Relaxed crystal structures

Ba2PBr (R-3m), relaxed in r2SCAN+rVV10:
{"group": "R-3m", "cell": {"a": 4.676, "c": 23.343}, "sites": [["Ba", "6c", 0, 0, 0.2616], ["P", "3a", 0, 0, 0], ["Br", "3b", 0, 0, 0.5]]}

K3PS4 (Pnma), relaxed in r2SCAN+rVV10:
{"group": "Pnma", "cell": {"a": 8.943, "b": 10.448, "c": 9.018}, "sites": [["K", "8d", -0.0479, 0.0421, 0.2032], ["K", "4c", 0.1471, 0.25, 0.5867], ["P", "4c", 0.2207, 0.25, 0.0205], ["S", "4c", 0.0123, 0.25, 0.923], ["S", "4c", 0.1995, 0.25, 0.2464], ["S", "8d", 0.3325, 0.0879, 0.958]]}

Na3PS4 (P-421c), relaxed in r2SCAN+rVV10:
{"group": "P-42_1c", "cell": {"a": 6.871, "c": 7.05}, "sites": [["Na", "4d", 0, 0.5, 0.4206], ["Na", "2a", 0, 0, 0], ["P", "2b", 0, 0, 0.5], ["S", "8e", 0.3075, 0.3473, 0.1666]]}

KH2PO4 (Fdd2), relaxed in r2SCAN+rVV10:
{"group": "Fdd2", "cell": {"a": 10.418, "b": 10.496, "c": 6.876}, "sites": [["K", "8a", 0, 0, 0.516], ["P", "8a", 0, 0, -0.0019], ["O", "16b", 0.1158, -0.0358, 0.1367], ["O", "16b", 0.0362, 0.1169, -0.1184], ["H", "16b", 0.1862, 0.0339, 0.1351]]}

CsH2PO4 (Fdd2), relaxed in r2SCAN+rVV10:
{"group": "Fdd2", "cell": {"a": 10.659, "b": 11.303, "c": 7.643}, "sites": [["Cs", "8a", 0, 0, 0.518], ["P", "8a", 0, 0, 0.0011], ["O", "16b", 0.1159, -0.0238, 0.1256], ["O", "16b", 0.0248, 0.111, -0.1038], ["H", "16b", 0.1779, 0.0464, 0.134]]}

RbH2PO4 (Fdd2), relaxed in r2SCAN+rVV10:
{"group": "Fdd2", "cell": {"a": 10.631, "b": 10.772, "c": 7.211}, "sites": [["Rb", "8a", 0, 0, 0.517], ["P", "8a", 0, 0, -0.0002], ["O", "16b", 0.1147, -0.0305, 0.1319], ["O", "16b", 0.0307, 0.1152, -0.1113], ["H", "16b", 0.1815, 0.0394, 0.1342]]}

RbPH2S4 (Fdd2), relaxed in r2SCAN+rVV10:
{"group": "Fdd2", "cell": {"a": 13.641, "b": 13.652, "c": 8.121}, "sites": [["Rb", "8a", 0, 0, 0.52], ["P", "8a", 0, 0, -0.0114], ["S", "16b", 0.1126, -0.0531, 0.1468], ["S", "16b", 0.0495, 0.1162, -0.1307], ["H", "16b", 0.1702, 0.0294, 0.1422]]}

KPH2S4 (Fdd2), relaxed in r2SCAN+rVV10:
{"group": "Fdd2", "cell": {"a": 13.41, "b": 13.417, "c": 7.81}, "sites": [["K", "8a", 0, 0, 0.52], ["P", "8a", 0, 0, -0.0117], ["S", "16b", 0.1133, -0.0553, 0.1543], ["S", "16b", 0.0524, 0.1169, -0.1374], ["H", "16b", 0.1745, 0.0269, 0.1441]]}

NaPH2S4 (Fdd2), relaxed in r2SCAN+rVV10:
{"group": "Fdd2", "cell": {"a": 13.012, "b": 13.163, "c": 7.234}, "sites": [["Na", "8a", 0, 0, 0.54], ["P", "8a", 0, 0, 0.0047], ["S", "16b", 0.1142, -0.0581, 0.1878], ["S", "16b", 0.0563, 0.1164, -0.1365], ["H", "16b", 0.1819, 0.0218, 0.1664]]}

NaPH2Se4 (Fdd2), relaxed in r2SCAN+rVV10:
{"group": "Fdd2", "cell": {"a": 13.707, "b": 13.963, "c": 7.497}, "sites": [["Na", "8a", 0, 0, 0.538], ["P", "8a", 0, 0, 0.0052], ["Se", "16b", 0.117, -0.0579, 0.1948], ["Se", "16b", 0.0563, 0.1188, -0.1458], ["H", "16b", 0.1874, 0.0248, 0.1638]]}

KPH2S4 (P21), relaxed in r2SCAN+rVV10:
{"group": "P2_1", "cell": {"a": 9.758, "b": 7.331, "c": 10.036, "beta": 89.92}, "sites": [["K", "2a", 0.1299, 0, 0.1579], ["K", "2a", 0.3478, 0.7438, 0.6623], ["P", "2a", 0.1736, 0.5178, 0.2543], ["P", "2a", 0.3243, 0.2865, 0.7595], ["H", "2a", 0.0909, 0.3506, 0.4757], ["H", "2a", 0.1431, 0.0511, 0.8506], ["H", "2a", 0.3673, 0.3955, 0.0934], ["H", "2a", 0.5366, 0.1593, 0.6223], ["S", "2a", 0.0309, 0.345, 0.3524], ["S", "2a", 0.0957, 0.575, 0.0776], ["S", "2a", 0.1518, 0.4023, 0.7001], ["S", "2a", 0.2801, 0.0503, 0.878], ["S", "2a", 0.2269, 0.7216, 0.3727], ["S", "2a", 0.4044, 0.1761, 0.5782], ["S", "2a", 0.3436, 0.3369, 0.2201], ["S", "2a", 0.4652, 0.4254, 0.856]]}

NaPH2S4 (P21), relaxed in r2SCAN+rVV10:
{"group": "P2_1", "cell": {"a": 9.663, "b": 6.654, "c": 9.753, "beta": 90.62}, "sites": [["Na", "2a", 0.157, 0, 0.1927], ["Na", "2a", 0.3324, 0.7523, 0.6927], ["P", "2a", 0.2019, 0.5274, 0.2828], ["P", "2a", 0.2947, 0.2936, 0.7889], ["H", "2a", 0.0953, 0.3799, 0.5128], ["H", "2a", 0.0985, 0.0439, 0.8727], ["H", "2a", 0.3848, 0.3663, 0.1185], ["H", "2a", 0.4997, 0.1913, 0.6234], ["S", "2a", 0.0458, 0.3618, 0.3804], ["S", "2a", 0.1288, 0.5921, 0.0976], ["S", "2a", 0.1297, 0.4577, 0.7373], ["S", "2a", 0.2384, 0.0314, 0.9027], ["S", "2a", 0.268, 0.7534, 0.4007], ["S", "2a", 0.3604, 0.1755, 0.5968], ["S", "2a", 0.3624, 0.3069, 0.2509], ["S", "2a", 0.4507, 0.4255, 0.8837]]}

NaPH2S4 (P21), relaxed in r2SCAN:
{"group": "P2_1", "cell": {"a": 9.865, "b": 6.793, "c": 9.888, "beta": 90.64}, "sites": [["Na", "2a", 0.1614, 0, 0.2052], ["Na", "2a", 0.3274, 0.7589, 0.7029], ["P", "2a", 0.2073, 0.5326, 0.2843], ["P", "2a", 0.2887, 0.3008, 0.789], ["H", "2a", 0.1004, 0.3834, 0.5085], ["H", "2a", 0.0944, 0.0603, 0.8733], ["H", "2a", 0.3815, 0.3685, 0.1197], ["H", "2a", 0.4893, 0.1897, 0.629], ["S", "2a", 0.0528, 0.3686, 0.3781], ["S", "2a", 0.1351, 0.6052, 0.1039], ["S", "2a", 0.1288, 0.4633, 0.7361], ["S", "2a", 0.23, 0.0496, 0.9062], ["S", "2a", 0.2757, 0.7469, 0.4044], ["S", "2a", 0.3536, 0.1724, 0.603], ["S", "2a", 0.3623, 0.3126, 0.2506], ["S", "2a", 0.4428, 0.43, 0.8804]]}

CsNa2PS4 (I-42m), relaxed in r2SCAN:
{"group": "I-42m", "cell": {"a": 7.097, "c": 8.679}, "sites": [["Cs", "2a", 0, 0, 0], ["Na", "4d", 0, 0.5, 0.25], ["P", "2b", 0, 0, 0.5], ["S", "8i", 0.1689, 0.1689, 0.3665]]}

CsH2PO4 (P21), relaxed in r2SCAN+rVV10:
{"group": "P2_1", "cell": {"a": 7.793, "b": 6.216, "c": 4.887, "beta": 107.86}, "sites": [["Cs", "2a", 0.2624, 0.25, 0.0116], ["P", "2a", 0.2414, 0.7618, 0.5224], ["O", "2a", 0.4011, 0.7525, 0.3873], ["O", "2a", 0.3245, 0.7546, 0.8434], ["O", "2a", 0.1332, 0.548, 0.4077], ["O", "2a", 0.1236, 0.9561, 0.4077], ["H", "2a", 0.3622, 0.7555, 0.1715], ["H", "2a", 0.0267, 0.514, 0.485]]}

RbH2PO4 (Fdd2), relaxed in r2SCAN:
{"group": "Fdd2", "cell": {"a": 10.729, "b": 10.891, "c": 7.284}, "sites": [["Rb", "8a", 0, 0, 0.517], ["P", "8a", 0, 0, -0.0019], ["O", "16b", 0.1139, -0.0288, 0.1297], ["O", "16b", 0.029, 0.1143, -0.1118], ["H", "16b", 0.1793, 0.0405, 0.1323]]}
